Relaxed structures: amorphous Zn0.6B0.4O1.2 on 4H-SiC

The learned potential PET-MAD made the insulator by melting and quenching. DFT then relaxed each cell, the stacks only partly.

A cell of the glass alone (24 B, 72 O and 36 Zn atoms), relaxed in r2SCAN:
132
Lattice="12.0205 -0.1699 0.2919 -0.1699 11.2357 0.1484 0.2919 0.1484 11.9026" pbc="T T T"
B 8.751 8.834 0.413
O 4.72 8.902 0.409
Zn 5.161 1.913 0.484
Zn 10.218 6.179 0.595
O 7.514 8.365 0.613
O 9.22 10.076 0.744
O 10.051 2.313 0.783
Zn 0.913 5.747 0.812
Zn 3.801 7.278 0.756
O 6.891 2.636 0.98
Zn 6.768 6.383 1.029
Zn 2.035 2.396 1.42
O 3.872 2.892 1.398
O -0.126 11.116 1.447
O 8.625 6.007 1.641
Zn 6.07 9.232 1.759
O 1.117 4.114 1.935
O 6.154 4.704 1.874
B 6.973 3.608 1.967
O 11.475 6.433 2.024
O 3.338 6.209 2.323
Zn 4.304 4.48 2.432
B 0.57 0.17 2.533
O 5.835 7.412 2.497
Zn 10.103 10.419 2.49
Zn 9.628 2.484 2.553
O 1.719 0.855 2.729
O 1.682 7.748 2.834
O 7.874 3.453 2.983
B 8.708 6.104 2.987
O 8.749 0.556 3.062
O 6.548 10.501 3.074
B 0.756 4.267 3.242
B 2.775 7.002 3.301
B 7.903 10.59 3.286
B 11.273 6.167 3.382
O 8.7 9.479 3.566
O 0.059 5.323 3.715
O 9.845 5.79 3.72
B 6.387 7.119 3.683
B 0.744 8.218 3.714
O 7.678 6.542 3.783
O 11.549 10.783 3.973
O 1.119 3.313 4.196
O 11.553 7.43 4.183
Zn 2.678 0.643 4.436
Zn 8.016 1.949 4.401
O 4.352 4.342 4.404
O 9.884 2.662 4.458
O 1.041 9.3 4.493
O 3.127 7.128 4.603
O 3.832 10.524 4.785
Zn 5.153 2.756 4.901
O 5.864 7.336 4.921
B -0.02 10.274 4.916
Zn 5.682 10.832 4.9
O 6.385 1.471 5.125
Zn 9.448 4.468 5.198
Zn 2.602 3.884 5.31
Zn 3.003 8.981 5.413
O 0.934 0.068 5.525
Zn 11.518 2.6 5.458
O 3.339 2.061 5.641
Zn 4.558 5.952 5.639
Zn 9.024 9.393 5.553
Zn 7.421 6.728 5.937
O 7.247 10.104 5.945
O 7.74 4.632 6.02
O 10.941 9.521 5.951
Zn 10.991 7.542 6.148
O 10.858 4.21 6.518
O 9.055 7.513 6.555
B 0.413 0.545 6.699
O 2.905 5.241 6.656
O 11.721 1.514 7.051
B 6.955 4.734 7.139
O 5.96 5.66 7.145
Zn 1.926 6.829 7.133
O 12.018 6.241 7.16
O 2.464 8.586 7.216
B 11.728 4.884 7.295
B 7.051 10.214 7.288
Zn 3.55 1.479 7.391
O 5.751 10.428 7.698
O 0.379 4.36 8.016
O 0.602 11.102 7.995
O 8.14 10.15 8.094
O 7.316 4.013 8.285
Zn 2.431 4.46 8.359
Zn 9.101 7.124 8.468
O 3.625 11.098 8.452
Zn 2.153 9.74 8.635
B 4.734 10.273 8.589
Zn 11.411 2.492 8.7
O 3.01 2.722 8.725
O 9.869 5.433 9.07
O 1.824 6.271 9.317
B 0.258 11.28 9.34
O 7.788 8.162 9.438
B 8.169 9.564 9.402
O 10.941 7.785 9.452
B 7.101 4.274 9.6
O 4.649 9.372 9.613
Zn 11.821 6.016 9.735
B 9.497 4.345 9.752
O 11.569 0.816 9.901
O 9.599 9.702 9.924
O 10.254 3.253 10.015
O 3.88 5.567 10.071
O 5.873 4.44 10.155
O 0.992 10.473 10.153
B 10.241 8.521 10.312
O 7.215 10.239 10.331
Zn 2.93 2.088 10.422
O 8.221 4.313 10.415
B 2.719 6.292 10.351
B 5.164 5.537 10.563
Zn 6.167 8.436 10.612
B 7.281 0.282 10.692
O 8.386 1.077 10.652
Zn 10.052 0.134 10.924
O 6.071 0.656 11.215
Zn 4.369 10.538 11.281
O 5.657 6.531 11.372
O 11.792 5.243 11.543
O 3.32 0.644 11.569
O 1.364 2.435 11.559
O 2.518 6.823 11.588
O 10.001 8.116 11.637
Zn 1.407 0.336 11.677
Zn 8.698 2.644 11.721
Zn 11.767 3.292 11.735

A cell of the glass alone (24 B, 72 O and 36 Zn atoms), relaxed in r2SCAN:
132
Lattice="12.019 0.1828 0.254 0.1828 11.9722 -0.0874 0.254 -0.0874 11.7452" pbc="T T T"
O 2.4 7.553 -0.005
Zn 0.973 6.179 0.095
O 4.707 7.78 0.106
B 6.059 7.68 0.404
O 7.428 0.267 0.519
O 2.139 4.665 0.591
O 8.456 10.024 0.639
O 4.394 3.696 0.703
O 1.77 0.249 0.849
Zn 8.226 2.064 0.756
B 3.494 7.622 0.782
B 8.299 11.282 1.105
B 3.267 4.268 1.244
O 10.051 1.411 1.344
B 10.692 7.622 1.443
Zn 9.683 4.249 1.63
O 11.926 7.084 1.725
O 6.478 7.768 1.702
B 2.163 1.094 1.894
O 8.018 3.454 2.016
B 10.004 0.337 2.15
O 3.36 7.515 2.149
Zn 8.123 8.718 2.227
O 1.33 2.05 2.336
Zn 1.105 4.129 2.262
O 8.949 11.649 2.308
O 3.429 0.882 2.441
Zn 4.487 2.502 2.382
O 9.835 7.88 2.491
O 11.225 4.059 2.62
O 3.222 4.163 2.625
Zn 1.474 7.367 2.841
O 11.263 11.898 2.763
Zn 11.444 2.031 2.913
Zn 5.068 7.859 3.132
O 4.877 9.779 3.478
O 7.328 9.912 3.593
O 1.142 5.613 3.655
B 6.072 10.422 3.664
O 5.552 3.166 3.811
Zn 7.581 3.367 3.797
Zn 11.515 10.366 3.815
Zn 3.894 11.512 3.8
O 0.361 8.516 3.879
O 5.976 11.792 3.939
Zn 4.447 4.751 4.081
Zn 8.106 11.811 4.22
Zn 10.686 7.64 4.318
O 5.423 6.4 4.399
O 10.647 2.302 4.682
Zn 11.14 4.177 4.665
B 1.655 4.99 4.757
O 9.963 9.419 4.874
Zn 5.712 1.556 4.964
O 7.634 1.684 4.954
O 10.158 5.899 4.981
O 2.931 5.257 5.24
O 8.321 4.423 5.301
O 0.887 4.06 5.391
O 12.223 11.327 5.442
O 3.12 11.931 5.452
Zn 10.606 0.676 5.559
B 9.089 5.463 5.74
B 5.735 6.404 5.747
Zn 0.463 9.372 5.899
B 9.328 10.041 5.882
O 9.201 11.44 5.862
O 4.276 1.872 6.149
B 3.118 1.117 6.22
O 6.056 7.631 6.281
Zn 8.115 2.795 6.45
O 1.578 7.816 6.405
O 5.634 5.303 6.541
Zn 2.903 6.466 6.668
Zn 0.891 0.044 6.826
O 2.087 1.531 7.041
O 8.891 5.938 7.039
B 0.482 7.225 6.978
O 8.777 9.406 6.977
Zn 4.897 3.407 7.137
Zn 1.5 3.412 7.172
O 11.327 8.061 7.156
B 6.167 8.159 7.539
O 0.721 6.026 7.647
O 11.025 1.059 7.666
Zn 9.509 7.71 7.733
O 5.755 9.471 7.653
O 6.7 3.152 7.756
O 0.562 10.447 7.786
B 10.78 2.414 7.867
O 9.451 2.817 7.863
O 3.27 4.142 8.021
Zn 7.458 10.375 8.005
O 11.688 3.381 8.101
Zn 9.918 4.71 8.314
Zn 6.829 5.263 8.268
O 3.654 6.5 8.388
Zn 9.938 11.817 8.377
B 3.95 5.175 8.643
O 6.73 7.441 8.6
O 8.091 12.023 8.873
Zn 7.327 1.983 9.151
B 12.232 6.147 9.223
B 12.049 10.259 9.222
O 5.049 4.934 9.432
O 10.908 5.98 9.38
Zn 4.994 9.762 9.465
O 10.707 10.437 9.537
O 8.293 4.93 9.597
O 8.876 8.013 9.601
O 3.175 9.246 9.574
Zn 2.711 7.376 9.81
B 7.423 8.1 9.849
O 1.121 6.151 9.946
O 0.849 9.5 9.936
O 6.98 9.479 9.909
B 2.133 10.026 9.946
O 5.535 1.81 10.071
O 2.314 11.332 10.282
O 5.311 11.488 10.298
B 4.708 0.804 10.457
Zn 4.979 3.525 10.629
Zn 7.246 11.303 10.583
O 8.199 2.81 10.745
B 8.601 4.117 10.673
Zn 9.541 6.482 10.768
Zn 9.851 9.279 10.874
O 3.496 1.153 11.022
O 7.193 7.395 11.112
B 2.548 0.2 11.348
O 9.426 4.718 11.609
O 10.559 7.761 11.882

A cell of the glass alone (24 B, 72 O and 36 Zn atoms), relaxed in r2SCAN:
132
Lattice="11.8328 -0.4044 0.0821 -0.4044 11.791 -0.0898 0.0821 -0.0898 11.6589" pbc="T T T"
B 2.574 9.441 0.057
B 6.017 1.357 0.153
Zn 8.631 2.461 0.178
O 5.414 8.336 0.164
O 2.208 6.502 0.257
O 1.436 10.347 0.267
B 4.919 9.515 0.497
Zn 9.325 9.762 0.64
O 10.505 2.349 0.807
B 1.364 11.675 0.766
O 0.534 0.442 0.972
Zn 2.798 2.641 1.047
Zn 0.125 8.998 1.134
O 2.881 0.571 1.205
Zn 5.403 6.547 1.185
B 2.886 7.223 1.197
O 2.671 8.598 1.216
O 7.252 6.208 1.347
O 7.88 8.55 1.326
O 5.684 1.606 1.443
B 8.166 7.227 1.504
O 5.343 10.274 1.555
Zn 4.584 -0.002 1.897
B 10.186 2.81 2.038
O 9.389 6.828 2.004
O 8.852 3.248 2.113
O 3.739 6.644 2.076
O 10.649 9.712 2.096
Zn 8.624 5.139 2.539
O 3.415 3.399 2.591
Zn 6.682 9.395 2.597
Zn 11.406 -0.12 2.789
O 0.105 7.876 2.836
B 0.682 6.752 3.042
O 9.607 0.556 3.067
Zn 4.915 2.417 3.148
O 11.054 2.906 3.088
O 1.264 5.661 3.171
Zn 9.962 8.293 3.249
Zn 3.332 5.149 3.386
O 8.262 10.193 3.438
B 8.646 -0.231 3.601
O 4.519 0.503 3.799
Zn 8.111 2.221 3.801
O 5.417 5.259 3.928
O 0.907 1.13 3.961
O 6.438 3.115 4.014
B 6.533 4.497 4.053
O 7.788 5.046 4.223
O 7.58 0.372 4.263
B 10.771 2.814 4.447
Zn 2.756 0.538 4.491
O 5.936 9.29 4.485
Zn 5.456 11.355 4.727
B 1.064 2.187 4.837
O 8.904 7.932 4.817
O 3.812 8.315 4.906
O 9.531 2.871 4.97
O 0.03 3.045 5.204
B 2.882 7.3 5.167
O 1.586 7.748 5.234
B 5.151 8.372 5.176
O 3.222 5.997 5.279
Zn 7.945 9.549 5.268
O 2.298 2.326 5.416
O 10.156 5.998 5.438
B 9.255 6.999 5.752
Zn 1.241 9.528 5.779
O 1.985 11.153 5.84
Zn 8.806 4.461 5.935
Zn 5.124 5.631 5.854
O 9.779 10.435 5.982
Zn -0.035 7.062 6.063
O 5.689 7.554 6.142
O 11.303 8.651 6.468
O 4.984 11.118 6.605
O 6.961 4.665 6.709
Zn 2.998 3.245 6.932
O 4.774 3.921 6.93
B 10.436 9.615 6.9
O 8.723 7.037 7.023
O 7.185 10.288 6.974
B 6.128 3.736 7.246
Zn 9.191 -0.286 7.253
Zn 3.143 11.417 7.264
Zn 7.039 7.936 7.414
O 0.706 6.033 7.495
B 5.995 10.826 7.479
O 9.841 4.036 7.718
Zn 11.74 3.79 7.773
O 6.58 2.734 8.083
O 10.142 9.857 8.245
O 1.609 3.5 8.257
O 1.624 8.099 8.273
Zn 8.605 2.704 8.518
B 1.189 6.781 8.496
O 3.56 1.138 8.558
Zn 9.317 5.806 8.571
O 9.009 0.82 8.703
O 2.854 10.077 8.828
O 5.855 11.078 8.821
Zn 1.876 1.709 9.218
Zn 5.075 2.234 9.234
O 7.19 8.406 9.196
B 2.285 8.918 9.164
O 10.84 6.589 9.441
Zn 10.615 -0.324 9.619
Zn 8.967 8.906 9.553
O 0.154 1.244 9.715
O 1.576 6.22 9.725
O 7.738 5.669 9.759
Zn 4.11 11.282 9.821
O 4.248 3.934 9.892
Zn 7.786 -0.185 10.002
Zn 2.344 4.372 9.96
O 8.687 3.574 10.345
B 7.623 4.441 10.323
Zn 6.414 7.171 10.342
B 5.21 4.627 10.546
O 2.319 8.439 10.507
B 10.94 7.277 10.578
O 8.897 10.632 10.696
O 5.131 1.092 10.84
O 6.411 3.951 10.801
O 5.057 5.908 10.935
B 1.576 7.073 10.9
O 10.055 8.203 11.018
O 1.945 2.857 11.123
O 0.262 7.54 11.329
O 3.909 10.029 11.443
O 7.42 1.051 11.456
Zn 0.262 1.95 11.502

A cell of the glass alone (24 B, 72 O and 36 Zn atoms), relaxed in r2SCAN:
132
Lattice="11.73 0.0357 -0.2195 0.0357 11.5747 0.1239 -0.2195 0.1239 11.5925" pbc="T T T"
O 9.531 4.814 -0.006
Zn 7.906 6.008 0.006
O 3.051 7.407 0.084
O 5.183 3.026 0.177
O 0.759 6.601 0.196
O 3.497 4.607 0.362
B 3.292 1.17 0.574
B 3.915 3.362 0.656
O 9.664 9.43 0.708
Zn 5.313 10.928 0.772
O 6.071 9.173 1.231
O 3.167 2.376 1.288
Zn 7.901 9.704 1.305
O 3.602 11.577 1.365
Zn 6.485 2.519 1.475
Zn 3.557 6.174 1.461
O 6.656 0.623 1.581
B 0.625 6.316 1.577
O 11.073 6.233 1.719
O 7.65 4.02 1.931
O 8.591 6.687 1.942
Zn 10.214 7.955 1.869
Zn 9.606 4.847 1.968
O 1.684 6.221 2.403
B 7.362 0.339 2.746
B 6.868 4.545 2.912
Zn 5.707 8.254 2.94
O 7.971 10.69 3.004
O 4.46 6.802 3.058
B 7.815 6.827 3.052
Zn 2.792 11.281 3.081
O 0.824 0.217 3.174
O 5.75 3.854 3.309
O 10.161 3.774 3.439
O 10.612 8.887 3.445
B -0.019 1.199 3.527
O 0.481 2.538 3.483
O 2.263 9.529 3.503
B 11.521 3.778 3.552
O 2.79 4.51 3.584
O 7.148 5.729 3.577
O 7.585 8.044 3.604
O 7.452 1.299 3.737
O 10.486 0.957 3.828
B 1.734 5.45 3.817
Zn 2.98 7.898 3.767
Zn 0.428 9.883 3.82
O 3.575 1.194 4.011
Zn 2.427 2.725 3.994
O 0.455 4.864 4.093
Zn 8.927 9.439 4.169
Zn 9.133 2.292 4.252
Zn 4.437 5.202 4.272
O 5.133 11.056 4.381
B 4.652 0.735 4.657
O 2.118 6.487 4.78
O 5.062 8.785 4.889
B 5.669 9.987 5.116
Zn 6.156 3.218 5.159
O 8.029 3.383 5.494
Zn 7.197 0.443 5.568
Zn 10.767 0.163 5.654
O 5.319 1.418 5.674
O 6.724 10.182 5.942
O 2.034 2.682 5.957
O 4.722 4.236 6.006
O 9.704 9.723 5.973
O 0.272 10.072 5.965
B 10.998 9.217 6.064
O 8.964 0.902 6.17
B 8.407 4.444 6.264
Zn 1.386 7.08 6.444
B 1.299 1.659 6.511
O -0.078 1.752 6.538
O 11.281 7.956 6.564
Zn 4.494 8.081 6.604
Zn 3.825 2.541 6.684
O 9.689 4.675 6.654
O 7.359 5.269 6.668
O 8.155 7.51 6.832
B 7.136 6.631 6.87
O 1.954 0.593 7.06
Zn 9.858 6.622 7.092
O 5.838 6.916 7.195
O 2.738 8.378 7.184
Zn 8.28 9.513 7.376
Zn 10.701 3.057 7.465
Zn 1.947 10.219 7.546
B 8.837 0.829 7.559
Zn 5.153 5.078 7.716
O 1.161 5.615 7.682
O 8.054 11.394 8.138
O 9.504 1.738 8.317
O 3.353 2.629 8.544
Zn 2.403 4.296 8.522
B 0.163 5.24 8.539
O 10.918 6.182 8.755
Zn 11.391 8.333 8.827
O 0.409 10.081 8.83
O 9.451 8.783 8.866
O 3.363 10.857 8.938
O 0.182 3.937 8.953
O 3.725 5.72 8.969
Zn 2.172 0.943 9.109
Zn 3.18 7.625 9.089
O 5.888 4.016 9.197
B 6.905 3.184 9.637
O 4.547 8.921 9.632
B 4.371 10.296 9.637
O 6.634 1.851 9.782
O 1.365 7.69 9.83
O 0.302 0.574 9.892
Zn 4.692 2.012 9.914
B 8.589 8.427 9.882
B 0.076 10.815 9.924
Zn 7.292 11.374 9.947
O 8.071 3.805 10.021
Zn 10.232 1.331 10.114
O 7.433 9.138 10.101
O 5.298 11.078 10.388
Zn 4.782 5.183 10.57
Zn 10.499 6.228 10.678
O 8.91 7.34 10.656
O 3.068 1.345 10.824
O 11.143 10.175 10.76
O 9.092 11.423 10.894
B 9.087 3.69 10.961
Zn 5.82 8.312 10.957
B 1.643 7.353 11.114
O 9.82 2.669 11.328
B 9.891 10.404 11.312
O 5.872 6.463 11.475

A cell of the glass alone (24 B, 72 O and 36 Zn atoms), relaxed in r2SCAN:
132
Lattice="11.7589 -0.0691 -0.044 -0.0691 11.9616 0.1188 -0.044 0.1188 11.6168" pbc="T T T"
Zn 8.509 2.421 0.215
O 6.247 6.265 0.217
Zn 6.082 8.234 0.277
O 8.62 4.324 0.434
O 9.107 9.376 0.417
Zn 3.516 11.875 0.579
Zn 0.588 1.179 0.689
O 3.734 9.812 0.651
O 5.594 -0.011 0.798
Zn 10.931 9.859 0.905
O 1.042 9.236 1.027
O 10.789 11.79 0.966
O 9.189 6.386 1.329
B 9.308 5.011 1.387
Zn 4.554 5.135 1.689
Zn 8.612 8.164 1.943
Zn 6.519 10.73 1.911
O 1.82 1.839 2.037
O 9.435 2.058 1.951
O 6.59 8.815 2.004
O 2.272 6.705 2.137
O 10.137 4.358 2.288
Zn 2.478 9.843 2.29
Zn 9.63 0.201 2.442
O 2.814 11.722 2.477
B 10.201 2.97 2.591
Zn 0.634 7.553 2.689
O 10.859 8.871 2.687
O 4.585 6.713 2.809
B 3.319 7.287 2.779
B 2.218 0.827 2.889
Zn 2.302 3.449 2.919
O 4.132 3.818 2.948
O 7.765 11.507 3.119
O 3.162 8.489 3.44
O 11.104 2.704 3.571
B 11.207 9.859 3.591
Zn 6.221 7.624 3.748
O 8.256 8.107 3.898
O 10.339 10.854 3.896
O 11.49 6.628 4.085
O 0.754 9.872 4.13
O 1.987 0.983 4.235
Zn 11.328 4.657 4.161
Zn 8.532 10.017 4.164
O 1.509 4.347 4.407
Zn 4.563 4.804 4.507
Zn 9.595 7.001 4.615
O 6.263 5.672 4.682
Zn 7.303 0.423 4.772
O 9.554 5.051 4.922
Zn 0.262 1.763 5.002
O 5.425 0.764 5.112
Zn 3.473 0.164 5.243
O 8.898 1.258 5.292
O 5.4 8.399 5.441
Zn 3.491 8.673 5.387
B 1.242 10.247 5.425
O 2.617 10.409 5.508
B 2.071 3.866 5.581
O 7.571 10.564 5.8
O 3.359 4.238 5.915
Zn 0.323 7.079 5.908
B 6.573 5.555 5.998
B 9.093 4.895 6.174
B 5.256 1.418 6.305
O 1.401 2.876 6.261
O 2.201 7.567 6.29
O 10.994 0.887 6.357
B 9.605 1.021 6.391
O 7.879 5.51 6.502
O 10.329 7.568 6.503
O 0.41 10.285 6.455
B 8.038 9.606 6.622
B 5.885 8.587 6.696
O 4.008 1.245 6.876
O 6.304 2.114 6.867
O 5.663 5.478 7.004
O 7.242 8.552 7.005
O 1.118 5.667 7.092
O 9.323 9.652 7.108
O 9.796 4.316 7.181
B 2.184 6.537 7.196
B 10.174 8.596 7.374
O 9.106 0.986 7.729
Zn 11.625 11.473 7.653
Zn 2.335 2.206 7.775
Zn 4.024 4.587 7.783
O 5.05 8.83 7.762
B 6.263 2.847 8.063
O 3.078 6.331 8.197
Zn 9.256 2.845 8.394
Zn 7.074 5.424 8.507
O 7.378 3.416 8.567
O 10.841 8.725 8.573
O 5.037 2.988 8.651
Zn 10.101 5.55 8.731
Zn 7.771 0.131 8.759
O 2.426 0.577 8.871
Zn 4.422 0.803 8.938
Zn 1.021 4.853 8.911
Zn 4.386 7.429 8.938
O 5.897 11.67 8.921
O 2.56 3.688 9.04
O 11.658 6.568 9.32
Zn 5.888 9.822 9.257
O 11.099 3.883 9.386
O 8.509 6.287 9.399
B 11.438 7.879 9.477
O 0.103 12.013 9.534
O 5.447 5.898 9.604
B 1.486 0.279 9.836
O 8.765 11.06 10.215
O 9.821 2.164 10.323
Zn 3.963 3.306 10.346
B 10.998 2.984 10.423
Zn 10.336 0.23 10.545
O 4.613 8.651 10.505
O 7.214 9.288 10.575
O -0.04 8.595 10.735
O 2.31 8.667 10.725
O 4.518 1.497 10.923
B 5.4 5.691 10.939
B 8.364 9.947 10.928
O 1.791 0.205 11.161
O 6.944 1.675 11.175
Zn 8.119 6.208 11.195
B 3.518 9.126 11.21
O 0.146 2.909 11.419
B 1.128 8.859 11.38
B 5.782 1.132 11.519
O 4.52 4.777 11.477

A cell of the glass alone (24 B, 72 O and 36 Zn atoms), relaxed in r2SCAN:
132
Lattice="11.7696 -0.1569 -0.2138 -0.1569 12.0166 0.2444 -0.2138 0.2444 11.3977" pbc="T T T"
O 11.397 10.514 0.129
B 5.753 6.825 0.243
B 7.167 4.875 0.257
Zn -0.061 6.571 0.345
Zn 10.56 0.259 0.355
O 9.779 2.088 0.442
Zn 10.383 3.779 0.435
O 7.154 11.291 0.568
O 4.778 11.819 0.682
B 6.182 0.029 0.804
O 6.906 6.151 0.805
O 9.502 9.191 0.843
O 0.825 1.051 0.875
O 7.097 3.765 1.031
Zn 5.45 2.639 1.074
O 5.154 7.807 1.085
O 10.235 5.511 1.182
Zn 1.239 9.672 1.32
O 6.537 1.098 1.61
Zn 8.268 2.118 1.561
O 3.776 3.361 1.606
O 0.368 7.884 1.691
Zn 8.364 10.276 2.005
B 4.558 7.441 2.297
Zn 10.371 8.139 2.269
O 9.44 11.911 2.328
B 9.525 5.581 2.357
O 3.255 7.782 2.536
Zn 1.22 0.533 2.667
O 1.798 3.918 2.697
Zn 7.21 7.331 2.667
B 3.191 3.749 2.782
O 9.244 4.36 2.94
O 9.113 6.773 2.858
O 1.721 10.666 2.929
O 7.192 9.223 2.985
Zn 1.495 7.078 3.144
O 5.376 6.794 3.189
B 10.089 0.046 3.348
O 7.86 2.611 3.502
B 8.07 3.966 3.591
O 10.27 9.495 3.63
O 11.432 0.15 3.703
B 1.151 4.355 3.825
Zn 3.028 9.368 3.828
O 3.814 4.009 3.928
O 0.629 5.57 3.975
Zn 7.42 0.946 4.187
O 7.255 4.857 4.195
Zn 5.263 5.13 4.173
O 2.153 1.436 4.3
O 9.233 0.219 4.417
Zn 0.556 10.243 4.501
O 1.46 8.394 4.597
O 4.235 0.479 4.794
O 4.635 9.426 4.788
Zn 6.876 9.687 4.785
B 2.881 0.35 4.911
O 0.933 3.448 4.899
B 9.971 9.262 4.943
B 1.62 2.28 5.31
O 6.297 11.669 5.315
O 8.758 9.082 5.494
Zn 10.673 0.69 5.674
O 11.152 9.273 5.733
O 2.072 11.335 5.722
B 5.02 11.832 5.809
Zn 11.277 4.211 5.893
B 4.812 8.936 6.032
O 5.582 5.471 6.096
Zn 7.486 5.486 6.104
Zn 0.56 7.662 6.07
O 10.789 2.439 6.54
O 9.155 4.615 6.498
O 6.079 8.916 6.542
O 1.74 1.929 6.583
O -0.171 6.082 6.891
O 3.729 8.607 6.851
O 3.509 6.214 6.973
O 4.693 11.447 7.077
Zn 9.025 2.904 7.166
B 4.808 5.751 7.158
B 3.056 7.485 7.188
Zn 9.846 6.313 7.356
Zn 8.348 8.785 7.381
Zn 11.329 10.082 7.443
O 8.004 6.851 7.587
Zn 2.749 11.306 7.634
O 10.684 11.851 7.62
O 1.814 7.634 7.758
O 8.189 1.5 8.001
O 10.389 8.193 8.022
Zn 6.007 10.395 8.04
Zn 0.483 2.119 8.053
O 7.838 10.313 8.327
O 5.962 2.355 8.367
O 5.258 5.612 8.44
O 1.24 10.348 8.522
B 6.99 1.52 8.647
Zn 1.032 6.012 8.571
Zn 9.063 11.731 8.594
O 0.606 4.06 8.83
Zn 6.906 6.582 9.102
O 3.18 0.184 9.156
B 10.826 8.245 9.309
Zn 4.38 1.541 9.416
Zn 5.739 4.017 9.429
O 4.814 9.781 9.534
Zn 1.819 8.801 9.563
O 6.752 0.587 9.672
O 0.52 1.305 9.884
O 3.595 7.789 9.901
B 4.818 8.51 9.923
O 0.123 7.618 9.953
O 10.203 9.124 10.122
Zn 1.058 11.496 10.133
B 0.413 4.153 10.16
O 2.441 5.711 10.193
O 7.21 5.038 10.301
O 5.934 7.802 10.348
B 3.523 6.483 10.427
O 11.355 4.899 10.532
O 4.499 3.06 10.565
O 8.829 11.928 10.563
Zn 3.771 10.931 10.809
B 7.514 11.993 10.785
B 0.775 1.913 11.089
O 1.1 3.283 11.058
O 2.064 10.05 11.115
Zn 2.979 4.089 11.228
O 4.52 6.05 11.242
B 10.21 9.809 11.319
